Relaxed structures from a DFT study of P at the coincidence interface of Rh(111) with Si-terminated 3C-SiC(111)

They can include metastable forms and reference structures, such as a clean host or a free molecule. Learned potentials proposed many of the starting structures, and made any amorphous part.

A slab (C36PRh83Si36, net moment 4.4 μB), relaxed in r2SCAN with the first 30 atoms held:
156
Lattice="8.0618 4.6545 0 -8.0618 4.6545 0 0 0 36.14" pbc="T T F"
Si -5.377 3.107 14.035
Si -0.003 3.106 14.035
Si 5.372 3.107 14.035
Si -2.696 4.651 14.035
Si 2.679 4.651 14.035
Si 8.054 4.651 14.035
Si -5.374 6.2 14.035
Si 0 6.201 14.035
Si 5.375 6.201 14.035
C -4.483 4.653 14.525
C 0.892 4.653 14.525
C 6.267 4.653 14.525
C 0.892 1.55 14.658
C -1.795 3.102 14.677
C 3.579 3.101 14.677
C -1.795 6.204 14.658
C 3.579 6.204 14.658
C 0.892 7.756 14.677
Rh -3.145 2.312 16.517
Rh -0.436 2.327 16.517
Rh 2.23 2.311 16.517
Rh -7.179 4.664 16.517
Rh -1.804 4.665 16.517
Rh 3.57 4.665 16.517
Rh -3.123 6.982 16.517
Rh -0.457 6.966 16.517
Rh 2.251 6.982 16.517
Rh -4.483 4.653 16.585
Rh 0.892 4.653 16.585
Rh 6.267 4.653 16.585
Si 2.683 1.55 6.496
Si -0.004 3.1 6.496
Si 5.37 3.101 6.496
Si -2.69 4.653 6.496
Si 2.685 4.653 6.496
Si 8.059 4.653 6.496
Si -0.004 6.205 6.496
Si 5.37 6.205 6.496
Si 2.683 7.755 6.496
C 0.892 1.55 7.093
C -1.795 3.101 7.094
C 3.579 3.101 7.094
C -4.482 4.653 7.089
C 0.892 4.653 7.089
C 6.267 4.653 7.089
C -1.795 6.204 7.093
C 3.579 6.204 7.093
C 0.892 7.756 7.094
Si 0.892 1.55 9.001
Si -1.795 3.101 9.002
Si 3.579 3.101 9.002
Si -4.482 4.653 8.996
Si 0.892 4.653 8.996
Si 6.267 4.653 8.996
Si -1.795 6.204 9.001
Si 3.579 6.204 9.001
Si 0.892 7.756 9.002
C -0.901 1.547 9.61
C -3.588 3.104 9.61
C 1.786 3.104 9.61
C -6.271 4.653 9.61
C -0.897 4.653 9.61
C 4.478 4.653 9.61
C -3.588 6.202 9.61
C 1.787 6.201 9.61
C -0.901 7.758 9.61
Si -0.9 1.547 11.513
Si -3.588 3.103 11.512
Si 1.786 3.103 11.513
Si -6.271 4.653 11.512
Si -0.897 4.653 11.513
Si 4.478 4.653 11.513
Si -3.588 6.202 11.513
Si 1.787 6.202 11.513
Si -0.901 7.758 11.513
C -2.696 1.56 12.121
C 2.679 1.56 12.121
C -0.01 3.092 12.121
C -8.054 4.652 12.121
C -2.68 4.652 12.121
C 2.695 4.652 12.121
C -0.008 6.214 12.121
C -2.697 7.746 12.121
C 2.677 7.746 12.121
Rh 0.889 1.549 18.671
Rh -1.802 1.562 18.736
Rh -5.838 3.866 18.736
Rh -3.128 3.871 18.736
Rh -0.463 3.867 18.737
Rh 2.246 3.871 18.737
Rh 4.911 3.866 18.736
Rh -4.489 6.217 18.736
Rh -1.798 6.202 18.671
Rh 0.886 6.216 18.737
Rh 3.575 6.202 18.671
Rh -0.44 8.526 18.736
Rh -0.456 0.772 20.901
Rh -4.487 3.097 20.901
Rh -1.801 3.098 20.936
Rh 0.888 3.098 20.906
Rh 3.577 3.098 20.936
Rh -5.832 5.426 20.901
Rh -3.142 5.427 20.901
Rh -0.457 5.426 20.906
Rh 2.231 5.426 20.904
Rh 4.917 5.426 20.902
Rh -1.8 7.752 20.901
Rh 0.888 7.756 20.936
Rh -3.146 2.323 23.106
Rh -0.457 2.322 23.108
Rh 2.228 2.325 23.108
Rh -4.488 4.65 23.108
Rh -1.798 4.65 23.108
Rh 0.886 4.649 23.117
Rh 3.574 4.65 23.107
Rh 6.261 4.65 23.108
Rh -7.174 4.651 23.106
Rh -3.144 6.974 23.106
Rh -0.458 6.977 23.107
Rh 2.229 6.974 23.107
Rh -1.797 1.543 25.316
Rh 0.885 1.533 25.288
Rh -5.829 3.87 25.315
Rh -3.147 3.878 25.316
Rh -0.461 3.872 25.32
Rh 2.23 3.872 25.32
Rh 4.915 3.879 25.315
Rh -4.495 6.197 25.315
Rh -1.814 6.207 25.288
Rh 0.885 6.202 25.319
Rh 3.584 6.207 25.286
Rh -0.464 8.524 25.316
Rh -0.455 0.774 27.494
Rh -4.492 3.093 27.493
Rh -1.819 3.088 27.495
Rh 0.884 3.106 27.506
Rh 3.588 3.087 27.494
Rh -5.836 5.428 27.493
Rh -3.141 5.425 27.493
Rh -0.451 5.42 27.505
Rh 2.222 5.42 27.501
Rh 4.911 5.425 27.494
Rh -1.801 7.747 27.493
Rh 0.884 7.77 27.494
P 0.891 4.652 29.412
Rh -3.158 2.314 29.647
Rh -7.18 4.655 29.648
Rh -3.142 6.971 29.648
Rh -0.457 2.34 29.659
Rh 2.223 2.336 29.658
Rh -4.491 4.648 29.655
Rh -1.788 4.641 29.658
Rh 3.547 4.639 29.657
Rh 6.258 4.648 29.655
Rh -0.447 6.962 29.657
Rh 2.209 6.961 29.657

A slab (C36PRh84Si36, net moment 8.6 μB), relaxed in r2SCAN with the first 30 atoms held:
157
Lattice="8.0618 4.6545 0 -8.0618 4.6545 0 0 0 36.14" pbc="T T F"
Si -5.377 3.107 14.035
Si -0.003 3.106 14.035
Si 5.372 3.107 14.035
Si -2.696 4.651 14.035
Si 2.679 4.651 14.035
Si 8.054 4.651 14.035
Si -5.374 6.2 14.035
Si 0 6.201 14.035
Si 5.375 6.201 14.035
C -4.483 4.653 14.525
C 0.892 4.653 14.525
C 6.267 4.653 14.525
C 0.892 1.55 14.658
C -1.795 3.102 14.677
C 3.579 3.101 14.677
C -1.795 6.204 14.658
C 3.579 6.204 14.658
C 0.892 7.756 14.677
Rh -3.145 2.312 16.517
Rh -0.436 2.327 16.517
Rh 2.23 2.311 16.517
Rh -7.179 4.664 16.517
Rh -1.804 4.665 16.517
Rh 3.57 4.665 16.517
Rh -3.123 6.982 16.517
Rh -0.457 6.966 16.517
Rh 2.251 6.982 16.517
Rh -4.483 4.653 16.585
Rh 0.892 4.653 16.585
Rh 6.267 4.653 16.585
Si 2.683 1.551 6.496
Si -0.004 3.101 6.496
Si 5.37 3.101 6.496
Si -2.69 4.653 6.496
Si 2.685 4.653 6.496
Si 8.059 4.653 6.496
Si -0.004 6.205 6.496
Si 5.37 6.205 6.496
Si 2.683 7.755 6.496
C 0.892 1.55 7.093
C -1.795 3.101 7.094
C 3.579 3.101 7.094
C -4.482 4.653 7.089
C 0.892 4.653 7.089
C 6.267 4.653 7.089
C -1.795 6.204 7.093
C 3.579 6.205 7.093
C 0.892 7.756 7.094
Si 0.892 1.55 9.001
Si -1.795 3.101 9.002
Si 3.579 3.101 9.002
Si -4.482 4.653 8.996
Si 0.892 4.653 8.996
Si 6.267 4.653 8.996
Si -1.795 6.204 9.001
Si 3.579 6.204 9.001
Si 0.892 7.756 9.002
C -0.901 1.547 9.61
C -3.588 3.104 9.61
C 1.786 3.104 9.61
C -6.271 4.653 9.61
C -0.896 4.653 9.61
C 4.478 4.653 9.61
C -3.588 6.202 9.61
C 1.787 6.202 9.61
C -0.901 7.758 9.61
Si -0.9 1.547 11.513
Si -3.588 3.104 11.512
Si 1.786 3.103 11.513
Si -6.271 4.653 11.513
Si -0.897 4.653 11.513
Si 4.478 4.653 11.513
Si -3.588 6.202 11.513
Si 1.787 6.202 11.513
Si -0.901 7.758 11.512
C -2.696 1.56 12.121
C 2.679 1.56 12.121
C -0.01 3.092 12.121
C -8.054 4.652 12.121
C -2.68 4.652 12.121
C 2.695 4.652 12.121
C -0.008 6.214 12.121
C -2.697 7.747 12.121
C 2.677 7.747 12.121
Rh 0.893 1.55 18.67
Rh -1.798 1.563 18.736
Rh -5.834 3.868 18.736
Rh -3.124 3.873 18.735
Rh -0.46 3.868 18.736
Rh 2.251 3.873 18.737
Rh 4.914 3.868 18.732
Rh -4.485 6.219 18.737
Rh -1.795 6.205 18.671
Rh 0.889 6.218 18.735
Rh 3.58 6.203 18.671
Rh -0.438 8.527 18.736
Rh -0.45 0.775 20.901
Rh -4.481 3.1 20.902
Rh -1.794 3.101 20.932
Rh 0.894 3.099 20.902
Rh 3.582 3.102 20.936
Rh -5.827 5.429 20.902
Rh -3.136 5.43 20.902
Rh -0.451 5.428 20.903
Rh 2.239 5.429 20.902
Rh 4.923 5.429 20.907
Rh -1.793 7.754 20.907
Rh 0.894 7.755 20.932
Rh -3.138 2.328 23.108
Rh -0.451 2.322 23.104
Rh 2.234 2.325 23.108
Rh -7.168 4.653 23.105
Rh -4.48 4.656 23.107
Rh -1.79 4.657 23.104
Rh 0.898 4.651 23.107
Rh 3.586 4.653 23.111
Rh 6.267 4.652 23.113
Rh -3.135 6.981 23.111
Rh -0.449 6.98 23.108
Rh 2.241 6.977 23.104
Rh -1.789 1.548 25.317
Rh 0.907 1.557 25.291
Rh -5.823 3.877 25.313
Rh -3.137 3.863 25.296
Rh -0.449 3.878 25.313
Rh 2.236 3.879 25.318
Rh 4.926 3.877 25.331
Rh -4.478 6.201 25.318
Rh -1.795 6.202 25.313
Rh 0.883 6.211 25.296
Rh 3.579 6.203 25.313
Rh -0.449 8.534 25.317
Rh -0.44 0.779 27.469
Rh -4.474 3.098 27.491
Rh -1.793 3.098 27.492
Rh 0.901 3.1 27.491
Rh 3.59 3.105 27.506
Rh -5.821 5.435 27.491
Rh -3.133 5.42 27.468
Rh -0.449 5.435 27.491
Rh 2.233 5.434 27.468
Rh 4.928 5.424 27.505
Rh -1.796 7.76 27.505
Rh 0.892 7.756 27.492
Rh -0.451 2.322 29.636
Rh 2.201 2.303 29.65
Rh -3.138 2.366 29.649
Rh -7.172 4.652 29.636
Rh -4.478 4.659 29.635
Rh -1.794 4.658 29.635
Rh 0.901 4.651 29.635
Rh -0.414 6.957 29.649
Rh 2.243 6.976 29.635
Rh 3.553 4.669 29.747
Rh 6.297 4.668 29.744
Rh -3.136 6.946 29.747
P 4.929 3.879 31.324
